Orthorhombic Ru6Zn5P from first principles

Ru6Zn5P was modelled from Ru6Al5P (Immm; itself a constructed crystal) by replacing Al by In, then replacing In by Zn.

How was it computed?
The geometry is from r2SCAN (our DFT code, 500 eV cutoff) under symmetry constraints. Single-point runs followed with the hybrid HSE06 (our DFT code). Values from PBEsol (our DFT code) follow a separate relaxation.

Computing times, on virtual CPUs of a shared Intel Xeon server
Method | k-points | One run
r2SCAN (our DFT code) | 7×7×7 | 2.2 min on 1 CPU
r2SCAN (VASP) | 7×7×7 | not given
PBEsol (our DFT code) | 7×7×7 | 1.9 min on 1 CPU
HSE06 (our DFT code) | 7×7×7 | 1.8 min on 12 CPUs
HISS (our DFT code) | 7×7×7 | 93 s on 12 CPUs
One run is the wall time to compute the 12-atom cell from scratch, at fixed geometry with those k-points, plus any analysis of its bands, orbitals and charges, which differs between methods.

The formation energy's elemental references include orthorhombic P. HSE06 tends to make a metal's bands too wide and its moments too large, so a GGA is often nearer to measurement. The density of states is a broadened average over interpolated bands, and can be 20% or more from the value at the Fermi level itself.

Where are the atoms?
data_Ru6Zn5P
_symmetry_space_group_name_H-M 'Immm'
_symmetry_Int_Tables_number 71
_cell_length_a 4.16
_cell_length_b 6.08
_cell_length_c 12.568
_cell_angle_alpha 90
_cell_angle_beta 90
_cell_angle_gamma 90
loop_
_atom_site_label
_atom_site_fract_x
_atom_site_fract_y
_atom_site_fract_z
Zn1 0.5 0 0
Zn2 0 0 0.1645
Zn3 0 0.5 0.1883
P1 0 0 0.5
Ru1 0 0.2888 0
Ru2 0 0.2322 0.3468

What does the calculation predict?
Property | Method and value
Formation energy (eV/atom) | r2SCAN gives −0.071, PBEsol gives −0.052
Volume per atom (Å³) | r2SCAN gives 13.24, PBEsol gives 13.06
Bulk modulus (GPa) | PBEsol gives 204
Density of states within 0.4 eV of E_F (states/eV per atom) | r2SCAN gives 1.01, HSE06 gives 0.74, PBEsol gives 1.04
Shear modulus (GPa) | PBEsol gives 72
Debye temperature from elasticity (K) | PBEsol gives 377

It has no band gap in r2SCAN, and the states at the Fermi level are mainly Ru d. It has none in HSE06 or HISS either.

What is known of its stability?
At 0 K, PBEsol finds no imaginary vibration at the zone centre.